Relaxed structures: V15Co

In V15Co, every V atom was replaced by Mn, Nb, Hf or Ta. Each began in the structure of V15Co, and the atoms and the lattice relaxed within its symmetry.

Nb15Co (Cmmm), relaxed in r2SCAN:
{"group": "Cmmm", "cell": {"a": 6.539, "b": 9.431, "c": 9.081}, "sites": [["Co", "2d", 0, 0, 0.5], ["Nb", "2a", 0, 0, 0], ["Nb", "2b", 0, 0.5, 0], ["Nb", "2c", 0, 0.5, 0.5], ["Nb", "4e", 0.25, 0.25, 0], ["Nb", "4f", 0.25, 0.25, 0.5], ["Nb", "8n", 0, 0.2488, 0.2528], ["Nb", "8o", 0.2476, 0, 0.2596]]}

Hf15Co (Cmmm), unstable to distortion according to a learned potential, relaxed in r2SCAN:
{"group": "Cmmm", "cell": {"a": 7.364, "b": 9.717, "c": 9.573}, "sites": [["Co", "2d", 0, 0, 0.5], ["Hf", "2a", 0, 0, 0], ["Hf", "2b", 0, 0.5, 0], ["Hf", "2c", 0, 0.5, 0.5], ["Hf", "4e", 0.25, 0.25, 0], ["Hf", "4f", 0.25, 0.25, 0.5], ["Hf", "8n", 0, 0.2846, 0.2487], ["Hf", "8o", 0.2076, 0, 0.2735]]}

Ta15Co (Cmmm), relaxed in r2SCAN:
{"group": "Cmmm", "cell": {"a": 6.546, "b": 9.291, "c": 9.221}, "sites": [["Co", "2d", 0, 0, 0.5], ["Ta", "2a", 0, 0, 0], ["Ta", "2b", 0, 0.5, 0], ["Ta", "2c", 0, 0.5, 0.5], ["Ta", "4e", 0.25, 0.25, 0], ["Ta", "4f", 0.25, 0.25, 0.5], ["Ta", "8n", 0, 0.2525, 0.2505], ["Ta", "8o", 0.2457, 0, 0.2583]]}

Mn15Co (Cmmm), held on the lattice of V15Co, spin-polarized, relaxed in r2SCAN (doubtful):
{"group": "Cmmm", "cell": {"a": 5.919, "b": 8.383, "c": 8.367}, "sites": [["Co", "2d", 0, 0, 0.5], ["Mn", "2a", 0, 0, 0], ["Mn", "2b", 0, 0.5, 0], ["Mn", "2c", 0, 0.5, 0.5], ["Mn", "4e", 0.25, 0.25, 0], ["Mn", "4f", 0.25, 0.25, 0.5], ["Mn", "8n", 0, 0.2635, 0.2476], ["Mn", "8o", 0.2258, 0, 0.2626]]}
